Relaxed structures from a DFT study of these cases:
- MoO2Br2 adsorbed on a full inhibitor layer of aniline (bound by aniline → C6H6N* + ½ H2; 4.5 per nm²) on bare TiN(100)
- the reaction MoO2Br2 → MoO2Br2* (between the inhibitors) at a full inhibitor layer of aniline (bound by aniline → C6H6N* + ½ H2; 4.5 per nm²) on bare TiN(100)
- the reaction [C6H6N]* + MoO2Br2 → Br* + [C6H6N]MoO2Br at a full inhibitor layer of aniline (bound by aniline → C6H6N* + ½ H2; 4.5 per nm²) on bare TiN(100)
- MoO2Br2 adsorbed on a full inhibitor layer of aniline (bound by aniline → C6H6N* + ½ H2; 4.5 per nm²), less one molecule per cell, on bare TiN(100)

They can include metastable forms and reference structures, such as a clean host or a free molecule. Learned potentials proposed many of the starting structures, and made any amorphous part.

A slab (Br2C48H48MoN88O2Ti80), relaxed in r2SCAN+rVV10 with the first 80 atoms held:
269
Lattice="13.3585 0 0 0 13.3585 0 0 0 30" pbc="T T F"
N 0 0 6
N 6.679 0 6
Ti 4.676 0.668 6
Ti 11.355 0.668 6
N 2.672 1.336 6
N 9.351 1.336 6
Ti 0.668 2.004 6
Ti 7.347 2.004 6
N 5.343 2.672 6
N 12.023 2.672 6
Ti 3.34 3.34 6
Ti 10.019 3.34 6
N 1.336 4.008 6
N 8.015 4.008 6
Ti 6.011 4.676 6
Ti 12.691 4.676 6
N 4.008 5.343 6
N 10.687 5.343 6
Ti 2.004 6.011 6
Ti 8.683 6.011 6
N 0 6.679 6
N 6.679 6.679 6
Ti 4.676 7.347 6
Ti 11.355 7.347 6
N 2.672 8.015 6
N 9.351 8.015 6
Ti 0.668 8.683 6
Ti 7.347 8.683 6
N 5.343 9.351 6
N 12.023 9.351 6
Ti 3.34 10.019 6
Ti 10.019 10.019 6
N 1.336 10.687 6
N 8.015 10.687 6
Ti 6.011 11.355 6
Ti 12.691 11.355 6
N 4.008 12.023 6
N 10.687 12.023 6
Ti 2.004 12.691 6
Ti 8.683 12.691 6
Ti 0 0 8.112
Ti 6.679 0 8.112
N 4.676 0.668 8.112
N 11.355 0.668 8.112
Ti 2.672 1.336 8.112
Ti 9.351 1.336 8.112
N 0.668 2.004 8.112
N 7.347 2.004 8.112
Ti 5.343 2.672 8.112
Ti 12.023 2.672 8.112
N 3.34 3.34 8.112
N 10.019 3.34 8.112
Ti 1.336 4.008 8.112
Ti 8.015 4.008 8.112
N 6.011 4.676 8.112
N 12.691 4.676 8.112
Ti 4.008 5.343 8.112
Ti 10.687 5.343 8.112
N 2.004 6.011 8.112
N 8.683 6.011 8.112
Ti 0 6.679 8.112
Ti 6.679 6.679 8.112
N 4.676 7.347 8.112
N 11.355 7.347 8.112
Ti 2.672 8.015 8.112
Ti 9.351 8.015 8.112
N 0.668 8.683 8.112
N 7.347 8.683 8.112
Ti 5.343 9.351 8.112
Ti 12.023 9.351 8.112
N 3.34 10.019 8.112
N 10.019 10.019 8.112
Ti 1.336 10.687 8.112
Ti 8.015 10.687 8.112
N 6.011 11.355 8.112
N 12.691 11.355 8.112
Ti 4.008 12.023 8.112
Ti 10.687 12.023 8.112
N 2.004 12.691 8.112
N 8.683 12.691 8.112
N 0.005 0.004 10.244
Ti 4.721 0.661 10.208
Ti 11.404 0.672 10.211
N 2.68 1.338 10.235
N 9.362 1.322 10.236
Ti 0.651 2.023 10.228
Ti 7.357 2.021 10.23
N 5.342 2.686 10.24
Ti 10.022 3.34 10.233
Ti 3.315 3.362 10.221
Ti 6.058 4.688 10.234
Ti 12.725 4.662 10.247
Ti 1.952 6.015 10.227
Ti 8.636 5.989 10.224
Ti 4.701 7.331 10.232
Ti 11.386 7.343 10.229
N 9.352 8.002 10.243
Ti 0.645 8.68 10.242
Ti 7.336 8.681 10.235
N 5.336 9.358 10.241
Ti 3.317 10.023 10.212
Ti 9.99 10.023 10.226
Ti 12.716 11.347 10.207
Ti 6.057 11.365 10.234
N 4.011 12.026 10.23
N 10.681 12.026 10.247
Ti 1.963 12.695 10.203
Ti 8.636 12.674 10.224
N 6.684 0.011 10.269
N 12.022 2.674 10.262
N 1.34 4.008 10.258
N 8.027 3.999 10.258
N 4.005 5.349 10.254
N 10.688 5.343 10.253
N 6.675 6.684 10.261
N 13.348 6.679 10.269
N 2.67 8.01 10.255
N 12.008 9.356 10.259
N 1.336 10.68 10.253
N 8.012 10.677 10.258
Ti 2.681 1.347 12.212
Ti 9.355 1.328 12.21
Ti 5.355 2.679 12.224
Ti 10.681 5.323 12.238
Ti 4 5.358 12.244
Ti 9.34 8.022 12.222
Ti 5.327 9.336 12.238
N 12.692 11.359 12.227
Ti 4.014 12.037 12.197
Ti 10.685 12.005 12.239
N 11.359 0.637 12.267
N 4.649 0.675 12.308
N 0.711 1.997 12.303
N 7.372 2.026 12.324
N 3.367 3.336 12.332
N 10.042 3.311 12.328
N 2.008 6.03 12.322
N 8.697 6.006 12.315
N 4.647 7.35 12.342
N 11.306 7.352 12.32
Ti 2.657 8.031 12.255
N 7.338 8.668 12.328
N 3.34 10.034 12.28
N 9.987 10.014 12.303
N 2.046 12.703 12.285
N 8.69 12.689 12.331
N 6.012 4.679 12.354
N 12.678 4.676 12.353
N 0.659 8.688 12.372
Ti 12.023 9.378 12.353
Ti 1.346 10.69 12.397
N 5.993 11.376 12.374
Ti 6.655 0.02 12.535
Ti 12.026 2.597 12.483
Ti 1.377 4.017 12.518
Ti 8.068 3.977 12.632
Ti 6.649 6.659 12.553
Ti 13.303 6.682 12.568
Ti 8.012 10.678 12.557
Ti 0.023 13.311 12.573
H 9.88 0.806 14.322
O 0.144 12.955 14.295
N 6.583 0.497 14.487
H 2.869 1.861 14.521
N 12.168 2.174 14.457
N 8.257 4.14 14.546
N 1.478 4.164 14.465
N 6.683 6.761 14.532
N 13.09 6.791 14.511
H 9.414 8.422 14.515
N 7.899 10.64 14.525
H 2.365 11.59 14.515
H 7.013 1.411 14.587
H 8.012 5.139 14.561
H 4.317 10.306 14.574
N 1.67 10.845 14.59
H 11.872 4.444 14.714
H 5.221 4.514 14.702
H 1.087 5.068 14.732
H 0.096 7.718 14.721
H 13.027 2.598 14.811
H 7.221 7.588 14.792
H 7.374 11.454 14.84
Br 11.849 10.096 14.877
H 5.253 11.661 14.936
C 10.554 0.503 15.112
C 3.725 9.57 15.094
C 2.336 9.726 15.143
C 11.739 1.215 15.31
C 2.58 2.259 15.493
C 9.09 8.754 15.5
H 8.596 1.673 15.568
C 1.895 3.482 15.578
C 8.308 9.912 15.619
C 6.005 0.137 15.687
C 5.453 4.977 15.656
C 12.007 4.954 15.657
C 6.203 6.161 15.684
C 12.56 6.243 15.664
H 9.19 12.349 15.749
C 8.581 3.793 15.849
C 4.359 8.57 15.807
H 5.438 8.559 15.821
C 1.612 8.772 15.839
C 5.316 12.283 15.818
H 0.556 8.945 15.932
Mo 0.342 12.052 15.978
C 10.119 12.856 15.969
C 8.729 2.474 16.274
H 3.491 0.644 16.531
C 12.516 0.837 16.462
H 8.691 5.826 16.509
H 10.256 7.254 16.465
C 3.615 7.642 16.522
C 2.237 7.743 16.517
C 2.954 1.571 16.631
C 9.601 8.102 16.607
H 0.019 1.445 16.722
O 1.701 12.608 16.74
C 6.095 0.952 16.832
H 6.531 1.936 16.752
H 11.317 3.292 16.803
H 4.49 3.444 16.784
C 11.72 4.296 16.839
C 5.053 4.365 16.834
C 8.728 4.794 16.82
C 1.624 3.985 16.866
C 6.493 6.718 16.946
C 12.616 6.908 16.908
C 8.003 10.339 16.931
H 1.109 4.932 16.955
H 7.061 7.639 16.997
H 12.883 7.952 16.973
C 4.805 11.864 17.04
H 4.086 6.87 17.105
H 1.645 7.051 17.099
H 4.271 10.926 17.108
H 7.389 11.222 17.065
C 10.847 12.523 17.091
C 12.046 13.218 17.359
C 8.966 2.165 17.607
H 10.523 11.731 17.752
H 9.06 1.125 17.895
C 2.631 2.054 17.895
C 9.322 8.557 17.889
C 1.969 3.273 18
C 8.504 9.674 18.038
Br 13.332 10.413 18.018
C 5.632 0.51 18.057
C 5.362 4.918 18.071
C 11.924 4.912 18.067
C 6.078 6.11 18.115
C 12.325 6.241 18.086
C 8.898 4.489 18.154
C 4.989 12.64 18.179
H 12.542 13.076 18.311
C 9.02 3.166 18.565
H 9.747 8.056 18.749
H 2.904 1.487 18.775
H 5.745 1.157 18.921
H 8.966 5.298 18.873
H 1.719 3.68 18.974
H 5.037 4.429 18.981
H 11.719 4.377 18.986
H 12.421 6.78 19.023
H 8.263 10.046 19.027
H 6.32 6.572 19.066
H 4.604 12.304 19.133
H 9.167 2.921 19.61

A slab (BrC42H42N87Ti80), relaxed in r2SCAN+rVV10 with the first 80 atoms held:
252
Lattice="13.3585 0 0 0 13.3585 0 0 0 30" pbc="T T F"
N 0 0 6
N 6.679 0 6
Ti 4.676 0.668 6
Ti 11.355 0.668 6
N 2.672 1.336 6
N 9.351 1.336 6
Ti 0.668 2.004 6
Ti 7.347 2.004 6
N 5.343 2.672 6
N 12.023 2.672 6
Ti 3.34 3.34 6
Ti 10.019 3.34 6
N 1.336 4.008 6
N 8.015 4.008 6
Ti 6.011 4.676 6
Ti 12.691 4.676 6
N 4.008 5.343 6
N 10.687 5.343 6
Ti 2.004 6.011 6
Ti 8.683 6.011 6
N 0 6.679 6
N 6.679 6.679 6
Ti 4.676 7.347 6
Ti 11.355 7.347 6
N 2.672 8.015 6
N 9.351 8.015 6
Ti 0.668 8.683 6
Ti 7.347 8.683 6
N 5.343 9.351 6
N 12.023 9.351 6
Ti 3.34 10.019 6
Ti 10.019 10.019 6
N 1.336 10.687 6
N 8.015 10.687 6
Ti 6.011 11.355 6
Ti 12.691 11.355 6
N 4.008 12.023 6
N 10.687 12.023 6
Ti 2.004 12.691 6
Ti 8.683 12.691 6
Ti 0 0 8.112
Ti 6.679 0 8.112
N 4.676 0.668 8.112
N 11.355 0.668 8.112
Ti 2.672 1.336 8.112
Ti 9.351 1.336 8.112
N 0.668 2.004 8.112
N 7.347 2.004 8.112
Ti 5.343 2.672 8.112
Ti 12.023 2.672 8.112
N 3.34 3.34 8.112
N 10.019 3.34 8.112
Ti 1.336 4.008 8.112
Ti 8.015 4.008 8.112
N 6.011 4.676 8.112
N 12.691 4.676 8.112
Ti 4.008 5.343 8.112
Ti 10.687 5.343 8.112
N 2.004 6.011 8.112
N 8.683 6.011 8.112
Ti 0 6.679 8.112
Ti 6.679 6.679 8.112
N 4.676 7.347 8.112
N 11.355 7.347 8.112
Ti 2.672 8.015 8.112
Ti 9.351 8.015 8.112
N 0.668 8.683 8.112
N 7.347 8.683 8.112
Ti 5.343 9.351 8.112
Ti 12.023 9.351 8.112
N 3.34 10.019 8.112
N 10.019 10.019 8.112
Ti 1.336 10.687 8.112
Ti 8.015 10.687 8.112
N 6.011 11.355 8.112
N 12.691 11.355 8.112
Ti 4.008 12.023 8.112
Ti 10.687 12.023 8.112
N 2.004 12.691 8.112
N 8.683 12.691 8.112
Ti 4.703 0.646 10.219
Ti 11.366 0.671 10.19
N 2.679 1.338 10.237
N 9.344 1.331 10.229
Ti 0.666 2.034 10.209
Ti 7.345 2.017 10.228
N 5.338 2.677 10.24
Ti 10.016 3.348 10.245
Ti 3.323 3.356 10.227
N 1.342 4.01 10.249
Ti 6.053 4.684 10.225
Ti 12.719 4.668 10.249
Ti 1.969 6.001 10.22
Ti 8.655 5.994 10.233
Ti 4.701 7.324 10.212
Ti 11.381 7.344 10.247
N 2.674 8.012 10.249
Ti 0.643 8.664 10.226
Ti 7.36 8.69 10.225
N 5.343 9.355 10.235
Ti 3.332 10.035 10.239
Ti 10.017 10.011 10.228
N 8.019 10.679 10.249
Ti 12.693 11.347 10.218
Ti 6.035 11.373 10.227
N 4.003 12.025 10.239
N 10.675 12.02 10.238
Ti 1.98 12.704 10.238
Ti 8.636 12.671 10.219
N 6.679 0.009 10.257
N 13.357 0.01 10.269
N 12.018 2.67 10.287
N 8.025 4 10.258
N 4.01 5.343 10.256
N 10.692 5.343 10.262
N 6.685 6.686 10.251
N 13.355 6.671 10.262
N 9.36 8.001 10.257
N 12.019 9.351 10.269
N 1.331 10.684 10.252
N 11.272 0.63 12.189
Ti 2.671 1.33 12.235
Ti 9.324 1.344 12.202
N 0.731 2.029 12.232
Ti 5.353 2.67 12.224
Ti 2.681 8.031 12.232
Ti 5.34 9.346 12.218
Ti 3.977 12.026 12.247
Ti 10.691 12.018 12.241
N 4.654 0.671 12.331
N 3.368 3.34 12.336
N 6.005 4.677 12.319
N 12.687 4.661 12.339
Ti 10.69 5.318 12.261
Ti 4.011 5.354 12.268
N 2.03 6.015 12.325
N 8.692 6.012 12.339
N 4.655 7.356 12.294
Ti 9.353 8.024 12.271
N 0.692 8.666 12.309
N 7.356 8.686 12.298
N 10.034 10.02 12.324
Ti 1.319 10.709 12.271
N 6.003 11.358 12.312
N 12.687 11.405 12.281
N 8.674 12.693 12.32
Ti 13.332 0.037 12.388
N 7.345 2.006 12.353
Ti 12.045 2.548 12.419
N 10.038 3.31 12.388
N 11.341 7.342 12.355
Ti 12.048 9.359 12.402
N 3.339 10.017 12.393
N 1.984 12.704 12.408
Ti 1.365 3.992 12.513
Ti 6.676 6.681 12.45
Ti 13.354 6.667 12.532
Ti 8.03 10.682 12.505
Ti 6.648 13.345 12.512
Ti 8.026 4.003 12.582
N 12.676 1.219 14.168
H 10.143 0.063 14.273
H 4.752 11.442 14.258
H 3.123 1.951 14.423
N 6.479 6.891 14.423
H 9.891 8.734 14.413
N 6.57 0.053 14.517
N 1.302 3.908 14.465
N 7.923 4.192 14.516
N 13.342 6.718 14.497
N 7.952 10.581 14.458
H 0.163 1.616 14.57
H 11.717 4.584 14.598
H 7.532 5.135 14.661
H 6.958 7.733 14.735
H 0.812 4.734 14.801
H 0.504 7.553 14.765
H 7.389 11.34 14.834
H 7.214 0.733 14.918
Br 12.554 9.821 14.874
H 9.236 1.916 14.972
H 5.338 4.581 14.983
C 12.12 0.358 15.132
C 5.295 6.727 15.112
C 10.841 13.135 15.05
C 9.154 8.609 15.206
C 4.771 5.441 15.323
C 4.839 11.859 15.257
C 2.561 2.036 15.353
C 8.19 9.618 15.405
C 1.626 3.077 15.502
C 11.811 5.131 15.533
H 4.982 8.827 15.482
C 5.823 12.838 15.515
C 12.65 6.26 15.592
C 4.584 7.827 15.633
C 8.089 3.572 15.726
C 8.785 2.359 15.857
H 9.378 11.861 15.936
H 10.087 6.844 15.967
H 3.318 10.568 16.013
C 10.373 12.274 16.039
C 3.665 5.266 16.145
C 9.335 7.6 16.142
C 12.897 0.01 16.252
H 0.537 0.42 16.338
H 3.675 0.479 16.279
C 4.08 11.295 16.273
C 2.94 1.25 16.43
H 3.366 4.263 16.404
C 3.435 7.637 16.386
H 10.591 3.745 16.607
C 7.468 9.601 16.617
C 11.194 4.638 16.675
C 2.978 6.35 16.669
C 1.077 3.27 16.79
H 7.063 5.113 16.825
C 12.802 6.888 16.848
H 2.91 8.497 16.791
H 6.74 10.383 16.803
H 0.36 4.067 16.936
C 7.596 4.172 16.905
H 0.066 7.774 16.91
C 6.026 13.181 16.872
H 6.772 0.571 17.113
C 9.013 1.796 17.105
C 11.15 11.959 17.14
H 9.592 0.885 17.178
C 12.419 12.523 17.237
H 2.111 6.195 17.299
C 8.579 7.571 17.307
C 7.659 8.59 17.543
C 4.298 11.647 17.598
C 2.402 1.466 17.692
C 1.467 2.485 17.859
C 11.363 5.265 17.903
H 10.78 11.277 17.896
C 5.29 12.587 17.882
C 12.167 6.402 17.975
H 8.729 6.777 18.027
C 7.81 3.594 18.143
H 13.058 12.292 18.083
C 8.527 2.404 18.257
H 3.712 11.201 18.392
H 2.714 0.85 18.527
H 7.075 8.596 18.457
H 1.031 2.671 18.834
H 10.875 4.87 18.786
H 12.299 6.916 18.921
H 5.484 12.876 18.909
H 7.423 4.082 19.03
H 8.711 1.959 19.227

A molecule (BrC6H6MoNO2), relaxed in r2SCAN+rVV10:
17
BrC6H6MoNO2
N 0.118 1.36 -0.831
C -0.133 0.356 0.104
C -0.921 0.633 1.227
C -1.173 -0.359 2.161
C -0.65 -1.635 1.989
C 0.134 -1.911 0.874
C 0.401 -0.926 -0.063
H -0.277 2.254 -0.556
H -1.337 1.626 1.357
H -1.784 -0.132 3.026
H -0.848 -2.408 2.721
H 0.55 -2.901 0.735
H 1.018 -1.15 -0.926
Mo 0.884 1.299 -2.614
O 0.471 -0.177 -3.325
O 0.254 2.609 -3.47
Br 3.292 1.463 -2.41

A slab (Br2C42H42MoN87O2Ti80), relaxed in r2SCAN+rVV10 with the first 80 atoms held:
256
Lattice="13.3585 0 0 0 13.3585 0 0 0 30" pbc="T T F"
N 0 0 6
N 6.679 0 6
Ti 4.676 0.668 6
Ti 11.355 0.668 6
N 2.672 1.336 6
N 9.351 1.336 6
Ti 0.668 2.004 6
Ti 7.347 2.004 6
N 5.343 2.672 6
N 12.023 2.672 6
Ti 3.34 3.34 6
Ti 10.019 3.34 6
N 1.336 4.008 6
N 8.015 4.008 6
Ti 6.011 4.676 6
Ti 12.691 4.676 6
N 4.008 5.343 6
N 10.687 5.343 6
Ti 2.004 6.011 6
Ti 8.683 6.011 6
N 0 6.679 6
N 6.679 6.679 6
Ti 4.676 7.347 6
Ti 11.355 7.347 6
N 2.672 8.015 6
N 9.351 8.015 6
Ti 0.668 8.683 6
Ti 7.347 8.683 6
N 5.343 9.351 6
N 12.023 9.351 6
Ti 3.34 10.019 6
Ti 10.019 10.019 6
N 1.336 10.687 6
N 8.015 10.687 6
Ti 6.011 11.355 6
Ti 12.691 11.355 6
N 4.008 12.023 6
N 10.687 12.023 6
Ti 2.004 12.691 6
Ti 8.683 12.691 6
Ti 0 0 8.112
Ti 6.679 0 8.112
N 4.676 0.668 8.112
N 11.355 0.668 8.112
Ti 2.672 1.336 8.112
Ti 9.351 1.336 8.112
N 0.668 2.004 8.112
N 7.347 2.004 8.112
Ti 5.343 2.672 8.112
Ti 12.023 2.672 8.112
N 3.34 3.34 8.112
N 10.019 3.34 8.112
Ti 1.336 4.008 8.112
Ti 8.015 4.008 8.112
N 6.011 4.676 8.112
N 12.691 4.676 8.112
Ti 4.008 5.343 8.112
Ti 10.687 5.343 8.112
N 2.004 6.011 8.112
N 8.683 6.011 8.112
Ti 0 6.679 8.112
Ti 6.679 6.679 8.112
N 4.676 7.347 8.112
N 11.355 7.347 8.112
Ti 2.672 8.015 8.112
Ti 9.351 8.015 8.112
N 0.668 8.683 8.112
N 7.347 8.683 8.112
Ti 5.343 9.351 8.112
Ti 12.023 9.351 8.112
N 3.34 10.019 8.112
N 10.019 10.019 8.112
Ti 1.336 10.687 8.112
Ti 8.015 10.687 8.112
N 6.011 11.355 8.112
N 12.691 11.355 8.112
Ti 4.008 12.023 8.112
Ti 10.687 12.023 8.112
N 2.004 12.691 8.112
N 8.683 12.691 8.112
Ti 11.368 0.624 10.212
Ti 4.694 0.653 10.222
N 2.677 1.329 10.242
N 9.356 1.328 10.236
Ti 0.679 2.022 10.225
Ti 7.348 2 10.229
N 5.341 2.678 10.238
N 12.017 2.674 10.243
Ti 9.99 3.349 10.222
Ti 3.317 3.353 10.218
N 1.342 4.01 10.247
Ti 6.06 4.688 10.227
Ti 12.737 4.695 10.219
N 4.01 5.345 10.247
N 10.688 5.348 10.25
Ti 1.962 6.009 10.22
Ti 8.636 5.993 10.213
Ti 4.707 7.329 10.217
Ti 11.385 7.355 10.218
N 2.672 8.014 10.245
N 9.356 8.011 10.242
Ti 0.648 8.692 10.229
Ti 7.348 8.684 10.226
N 12.016 9.346 10.244
N 5.339 9.358 10.243
Ti 3.316 10.033 10.231
Ti 10.02 10.053 10.213
N 8.018 10.68 10.25
Ti 6.05 11.372 10.225
N 4.005 12.024 10.248
N 10.679 12.025 10.241
Ti 1.963 12.682 10.234
Ti 8.664 12.672 10.235
N 6.682 0.006 10.253
N 13.356 0.002 10.266
N 8.018 3.997 10.254
N 6.678 6.685 10.256
N 13.356 6.688 10.257
N 1.333 10.685 10.265
Ti 12.695 11.341 10.373
Ti 2.667 1.348 12.248
Ti 9.345 1.346 12.229
Ti 5.358 2.664 12.219
Ti 12.041 2.682 12.218
Ti 10.674 5.335 12.23
Ti 4.005 5.35 12.235
Ti 2.683 8.027 12.227
Ti 9.337 8.004 12.221
Ti 5.346 9.34 12.226
Ti 4 12.028 12.239
N 4.652 0.672 12.324
N 11.34 0.693 12.297
N 0.681 2.031 12.301
N 7.351 2 12.327
N 3.371 3.341 12.313
N 10.042 3.334 12.329
N 6.008 4.676 12.342
N 12.689 4.678 12.337
N 2.025 6.019 12.318
N 8.694 6.012 12.325
N 4.648 7.348 12.327
N 11.313 7.326 12.301
N 0.685 8.676 12.32
N 7.348 8.678 12.322
N 10.006 9.989 12.265
N 6.007 11.363 12.329
N 8.668 12.7 12.307
Ti 13.353 0.039 12.42
N 3.361 10.018 12.36
N 12.686 11.355 12.369
N 2.012 12.701 12.358
Ti 1.384 4.005 12.539
Ti 8.052 3.995 12.547
Ti 13.333 6.645 12.536
Ti 6.652 6.664 12.536
Ti 12.016 9.342 12.483
Ti 1.358 10.691 12.503
Ti 8.033 10.671 12.547
Ti 10.677 12.04 12.525
Ti 6.658 13.35 12.536
H 3.294 1.991 14.308
H 9.744 1.789 14.365
H 2.14 8.28 14.419
H 9.566 8.333 14.391
O 12.057 9.376 14.376
O 10.704 12.04 14.378
N 6.626 0.154 14.494
N 1.504 4.004 14.487
N 8.13 3.97 14.504
N 6.58 6.831 14.488
N 13.195 6.751 14.474
N 8.143 10.64 14.474
Mo 12.405 11.202 14.451
H 5.108 4.581 14.647
N 1.305 10.842 14.626
H 5.303 11.19 14.555
H 11.89 4.409 14.664
H 0.139 7.697 14.704
H 7.169 0.966 14.785
H 7.171 7.615 14.77
H 7.885 11.569 14.806
H 1.048 4.827 14.878
H 7.692 4.816 14.868
H 1.593 11.791 14.868
Br 13.238 0.358 14.974
C 2.737 2.041 15.244
C 9.302 1.993 15.339
C 9.167 8.613 15.365
C 2.199 8.685 15.426
C 1.87 3.125 15.478
C 8.523 3.152 15.536
C 8.52 9.849 15.533
C 5.384 11.683 15.517
C 11.936 4.98 15.586
C 5.185 5.143 15.574
C 12.597 6.222 15.597
C 5.933 6.337 15.601
C 6.072 12.908 15.601
C 1.775 9.994 15.66
H 3.695 0.294 16.025
H 10.275 0.284 16.188
C 3.033 1.122 16.24
H 2.941 6.841 16.238
H 9.964 6.843 16.263
C 9.68 1.168 16.392
C 9.471 7.792 16.438
C 2.62 7.854 16.456
H 4.444 10.079 16.567
H 10.957 3.465 16.731
H 4.112 3.678 16.704
C 4.645 4.619 16.741
C 4.919 11.048 16.657
C 1.379 3.284 16.789
C 11.422 4.44 16.757
C 12.673 6.92 16.821
C 6.061 7.003 16.836
H 13.127 7.905 16.84
C 6.219 0.133 16.874
C 8.167 3.459 16.868
H 6.613 7.935 16.873
C 8.258 10.256 16.857
H 6.723 1.088 16.956
H 0.742 4.133 17.01
C 1.808 10.461 16.98
Br 11.981 11 16.967
H 7.804 11.226 17.023
H 7.584 4.355 17.058
H 1.494 11.477 17.184
C 2.496 1.267 17.513
C 9.31 1.492 17.692
C 9.168 8.198 17.731
C 1.682 2.367 17.779
C 2.61 8.323 17.763
C 8.563 2.648 17.917
C 8.581 9.445 17.929
C 5.08 11.632 17.909
C 11.533 5.125 17.962
C 4.806 5.274 17.956
C 12.157 6.371 17.98
C 5.514 6.473 17.99
C 2.202 9.628 18.015
C 5.726 12.862 18.004
H 2.726 0.544 18.285
H 9.608 0.853 18.514
H 9.41 7.558 18.57
H 2.918 7.672 18.572
H 1.271 2.511 18.772
H 4.712 11.129 18.795
H 8.276 2.921 18.927
H 11.134 4.691 18.87
H 4.386 4.851 18.861
H 12.232 6.933 18.905
H 5.643 7.007 18.926
H 8.37 9.793 18.934
H 2.189 10.008 19.03
H 5.854 13.337 18.97
